Relaxed structures: I41/amd NbBO4(100) on Fd-3m Ge(110)

2 cells of NbBO4(100) on 3 of Ge(110), with [001] along [001]; the film is strained by +3.2% and −3.5% in the plane and −0.5% along its normal. The learned potential PET-MAD placed the film on the substrate, for up to three pairs of terminations. DFT then relaxed up to 6 Å on each side of the interface, with the rest of the substrate held and the rest of the film rigid, and the same atoms of each slab alone.

The strained slab of I41/amd NbBO4(100) alone (24 B, 24 Nb and 96 O atoms), relaxed in r2SCAN+rVV10:
144
Lattice="0 5.658 0 -12.0024 0 0 0 0 30.72" pbc="T T F"
O -7.981 4.701 6.579
O -1.981 4.701 6.579
O -10.984 5.495 6.579
O -4.982 5.495 6.579
B -7.983 0.114 7.516
B -1.982 0.113 7.516
O -9.04 1.17 7.48
O -6.925 1.169 7.482
O -3.038 1.17 7.479
O -0.923 1.169 7.482
O -9.926 3.368 7.48
O -6.039 3.369 7.482
O -3.924 3.369 7.48
O -0.038 3.369 7.482
B -10.982 4.424 7.516
B -4.981 4.425 7.516
Nb -10.983 1.467 7.674
Nb -4.982 1.467 7.674
Nb -7.982 3.071 7.674
Nb -1.981 3.071 7.674
O -7.985 4.886 8.78
O -1.984 4.886 8.78
O -10.98 5.311 8.78
O -4.978 5.311 8.78
O -10.984 1.966 9.607
O -4.983 1.966 9.607
O -7.981 2.573 9.607
O -1.98 2.573 9.607
Nb -10.982 0.134 10.729
Nb -4.981 0.134 10.729
O -9.072 0.609 10.734
O -6.894 0.6 10.728
O -3.071 0.609 10.734
O -0.892 0.6 10.728
B -7.978 1.588 10.732
B -1.977 1.588 10.733
B -10.987 2.951 10.733
B -4.986 2.951 10.733
O -9.893 3.93 10.734
O -6.07 3.939 10.728
O -3.892 3.93 10.734
O -0.069 3.939 10.728
Nb -7.983 4.405 10.729
Nb -1.982 4.405 10.729
O -11.003 1.998 11.837
O -5.002 1.998 11.837
O -7.963 2.541 11.836
O -1.962 2.541 11.836
O -7.996 4.826 12.702
O -1.995 4.826 12.702
O -10.967 5.371 12.701
O -4.966 5.371 12.701
B -7.984 0.128 13.814
B -1.983 0.128 13.814
O -9.059 1.125 13.813
O -6.888 1.113 13.817
O -3.058 1.125 13.813
O -0.887 1.113 13.817
Nb -10.982 1.563 13.815
Nb -4.981 1.563 13.815
Nb -7.983 2.976 13.815
Nb -1.981 2.976 13.815
O -9.905 3.415 13.813
O -6.074 3.425 13.819
O -3.904 3.415 13.813
O -0.073 3.425 13.819
B -10.979 4.412 13.815
B -4.978 4.412 13.815
O -8.003 4.827 14.928
O -2.001 4.827 14.928
O -10.964 5.37 14.927
O -4.962 5.37 14.927
O -10.997 1.997 15.793
O -4.996 1.997 15.793
O -7.966 2.542 15.792
O -1.965 2.542 15.792
Nb -10.983 0.147 16.906
Nb -4.982 0.147 16.906
O -9.075 0.596 16.91
O -6.904 0.586 16.904
O -3.073 0.596 16.91
O -0.903 0.586 16.904
B -7.978 1.583 16.906
B -1.977 1.583 16.906
B -10.985 2.957 16.905
B -4.984 2.957 16.905
O -9.889 3.942 16.908
O -3.888 3.942 16.908
O -6.058 3.954 16.904
O -0.057 3.954 16.904
Nb -7.981 4.392 16.906
Nb -1.98 4.392 16.906
O -11.003 1.998 18.019
O -5.002 1.998 18.019
O -7.963 2.541 18.018
O -1.962 2.541 18.018
O -7.996 4.826 18.884
O -1.995 4.826 18.884
O -10.967 5.371 18.883
O -4.966 5.371 18.883
B -7.985 0.124 19.99
B -1.984 0.124 19.99
O -9.067 1.114 19.987
O -6.894 1.105 19.987
O -3.066 1.114 19.987
O -0.893 1.105 19.987
Nb -10.983 1.572 19.994
Nb -4.982 1.572 19.994
Nb -7.98 2.966 19.993
Nb -1.979 2.966 19.993
O -9.896 3.425 19.986
O -6.067 3.433 19.988
O -3.895 3.425 19.986
O -0.066 3.433 19.988
B -10.977 4.414 19.989
B -4.976 4.414 19.989
O -7.986 4.803 21.11
O -1.985 4.803 21.11
O -10.98 5.394 21.109
O -4.979 5.394 21.109
O -10.982 2.042 21.942
O -4.981 2.042 21.942
O -7.983 2.496 21.942
O -1.982 2.496 21.942
Nb -10.982 0.245 23.044
Nb -4.98 0.245 23.044
Nb -7.982 4.29 23.046
Nb -1.981 4.29 23.046
O -9.041 0.548 23.239
O -6.92 0.548 23.232
O -3.04 0.548 23.239
O -0.919 0.548 23.232
B -7.98 1.602 23.22
B -1.979 1.602 23.22
B -10.983 2.936 23.22
B -4.981 2.936 23.22
O -9.921 3.991 23.235
O -6.04 3.993 23.232
O -3.92 3.991 23.235
O -0.039 3.993 23.232
O -10.984 1.88 24.158
O -4.983 1.88 24.158
O -7.98 2.66 24.158
O -1.979 2.66 24.158
